Relaxed structures: P-6m2 GaSe(0001) on P-3m1 AgScSe2(10-10)

2 cells of GaSe(0001) on 1 of AgScSe2(10-10), with [1-210] along [1-210]; the film is strained by +3.3% and +1.2% in the plane and −1.3% along its normal. The learned potential PET-MAD placed the film on the substrate, for up to three pairs of terminations. DFT then relaxed up to 6 Å on each side of the interface, with the rest of the substrate held and the rest of the film rigid, and the same atoms of each slab alone.

The interface (7 Ag, 16 Ga, 7 Sc and 30 Se atoms), relaxed in r2SCAN+rVV10:
60
Lattice="3.8851 0 0 0 6.591 0 0 0 67.2" pbc="T T F"
Se 1.943 1.601 6.785
Sc 3.884 2.927 7.968
Ag 3.881 6.527 8.025
Se 1.941 4.685 8.88
Se 0 1.694 10.264
Ag 1.94 6.482 11.203
Sc 1.942 3.292 11.264
Se 0 4.833 12.377
Se 1.942 1.758 13.498
Ag 0 0 14.62
Sc 0 3.295 14.62
Se 1.942 4.833 15.741
Se 0 1.758 16.863
Ag 1.942 0 17.984
Sc 1.942 3.295 17.984
Se 0 4.833 19.106
Se 1.942 1.758 20.227
Ag 0 0 21.349
Sc 0 3.295 21.349
Se 1.942 4.833 22.47
Se 0 1.758 23.592
Sc 1.943 3.312 24.686
Ag 1.941 0.121 24.826
Se 0 4.905 25.685
Se 1.944 1.907 27.082
Ag 0.002 0.133 27.999
Sc 0.002 3.665 27.98
Se 1.945 5.036 29.073
Se 1.957 0.611 31.973
Se 0.013 3.854 32.008
Ga 1.956 2.791 33.134
Ga 0.014 6.094 33.081
Ga 0.013 6.086 35.531
Ga 1.955 2.79 35.556
Se 1.955 0.58 36.66
Se 0.013 3.876 36.66
Se 1.957 2.784 39.895
Se 0.015 6.079 39.895
Ga 0.014 1.696 41.015
Ga 1.956 4.992 41.015
Ga 0.016 1.698 43.449
Ga 1.958 4.994 43.449
Se 1.958 2.786 44.569
Se 0.016 6.081 44.569
Se 1.955 0.578 47.807
Se 0.012 3.873 47.807
Ga 1.954 2.787 48.929
Ga 0.011 6.082 48.929
Ga 1.956 2.789 51.364
Ga 0.013 6.085 51.364
Se 1.955 0.58 52.487
Se 0.013 3.876 52.487
Se 1.957 2.784 55.721
Se 0.015 6.079 55.721
Ga 0.015 1.697 56.843
Ga 1.957 4.993 56.843
Ga 0.016 1.698 59.286
Ga 1.959 4.994 59.286
Se 1.96 2.785 60.411
Se 0.017 6.08 60.411

The strained slab of P-6m2 GaSe(0001) alone (16 Ga and 16 Se atoms), relaxed in r2SCAN+rVV10:
32
Lattice="3.8851 0 0 0 6.591 0 0 0 43.2" pbc="T T F"
Se 1.954 0.584 7.378
Se 0.012 3.879 7.378
Ga 1.953 2.792 8.503
Ga 0.01 6.088 8.503
Ga 1.956 2.789 10.947
Ga 0.013 6.085 10.947
Se 1.955 0.581 12.072
Se 0.013 3.876 12.072
Se 1.957 2.784 15.307
Se 0.014 6.08 15.307
Ga 0.013 1.696 16.427
Ga 1.956 4.992 16.427
Ga 0.015 1.699 18.861
Ga 1.958 4.994 18.861
Se 1.958 2.786 19.981
Se 0.015 6.082 19.981
Se 1.954 0.578 23.219
Se 0.012 3.874 23.219
Ga 1.953 2.787 24.341
Ga 0.011 6.083 24.341
Ga 1.955 2.79 26.776
Ga 0.013 6.085 26.776
Se 1.955 0.581 27.899
Se 0.013 3.876 27.899
Se 1.957 2.784 31.133
Se 0.014 6.08 31.133
Ga 0.014 1.698 32.255
Ga 1.957 4.993 32.255
Ga 0.016 1.698 34.698
Ga 1.958 4.994 34.698
Se 1.959 2.785 35.822
Se 0.017 6.081 35.822

The interface (7 Ag, 16 Ga, 7 Sc and 30 Se atoms), relaxed in r2SCAN+rVV10:
60
Lattice="3.8851 0 0 0 6.591 0 0 0 67.2" pbc="T T F"
Se 1.943 1.601 6.768
Sc 3.884 2.927 7.951
Ag 3.881 6.527 8.008
Se 1.941 4.685 8.863
Se 0 1.694 10.247
Sc 1.942 3.292 11.248
Ag 1.94 6.482 11.187
Se 0 4.833 12.36
Se 1.942 1.758 13.482
Ag 0 0 14.603
Sc 0 3.295 14.603
Se 1.942 4.833 15.725
Se 0 1.758 16.846
Ag 1.942 0 17.968
Sc 1.942 3.295 17.968
Se 0 4.833 19.089
Se 1.942 1.758 20.211
Ag 0 0 21.332
Sc 0 3.295 21.332
Se 1.942 4.833 22.454
Se 0 1.758 23.575
Sc 1.943 3.31 24.669
Ag 1.942 0.119 24.817
Se 0.001 4.899 25.673
Se 1.947 1.896 27.071
Ag 0.006 0.12 27.995
Sc 0.005 3.653 27.966
Se 1.949 5.019 29.067
Se 1.971 0.563 31.98
Se 0.026 3.804 32.014
Ga 1.97 2.741 33.143
Ga 0.028 6.045 33.088
Ga 0.029 6.037 35.539
Ga 1.971 2.741 35.564
Se 1.971 0.532 36.667
Se 0.029 3.827 36.667
Se 0.025 1.619 39.905
Se 1.968 4.915 39.905
Ga 1.967 0.533 41.027
Ga 0.024 3.828 41.027
Ga 1.969 0.535 43.462
Ga 0.026 3.831 43.462
Se 0.026 1.622 44.585
Se 1.969 4.917 44.585
Se 1.97 0.529 47.819
Se 0.028 3.825 47.819
Ga 1.969 2.737 48.94
Ga 0.027 6.033 48.94
Ga 1.971 2.74 51.374
Ga 0.029 6.035 51.374
Se 1.971 0.532 52.494
Se 0.029 3.827 52.494
Se 0.025 1.619 55.731
Se 1.968 4.915 55.731
Ga 1.968 0.534 56.854
Ga 0.025 3.829 56.854
Ga 1.969 0.533 59.297
Ga 0.026 3.829 59.297
Se 0.027 1.62 60.422
Se 1.97 4.916 60.422

The strained slab of P-6m2 GaSe(0001) alone (16 Ga and 16 Se atoms), relaxed in r2SCAN+rVV10:
32
Lattice="3.8851 0 0 0 6.591 0 0 0 43.2" pbc="T T F"
Se 1.974 0.531 7.377
Se 0.031 3.826 7.377
Ga 1.972 2.74 8.502
Ga 0.03 6.034 8.501
Ga 1.975 2.737 10.945
Ga 0.032 6.032 10.944
Se 1.974 0.528 12.069
Se 0.032 3.824 12.069
Se 0.028 1.616 15.307
Se 1.971 4.911 15.307
Ga 1.97 0.529 16.429
Ga 0.027 3.825 16.429
Ga 1.972 0.531 18.864
Ga 0.029 3.827 18.864
Se 0.029 1.618 19.987
Se 1.972 4.914 19.987
Se 1.973 0.526 23.222
Se 0.031 3.821 23.222
Ga 1.972 2.734 24.342
Ga 0.03 6.029 24.342
Ga 1.974 2.736 26.776
Ga 0.032 6.032 26.776
Se 1.974 0.528 27.896
Se 0.032 3.824 27.896
Se 0.028 1.616 31.134
Se 1.971 4.911 31.134
Ga 1.971 0.53 32.256
Ga 0.028 3.825 32.256
Ga 1.972 0.53 34.699
Ga 0.029 3.825 34.699
Se 0.03 1.617 35.824
Se 1.972 4.912 35.824
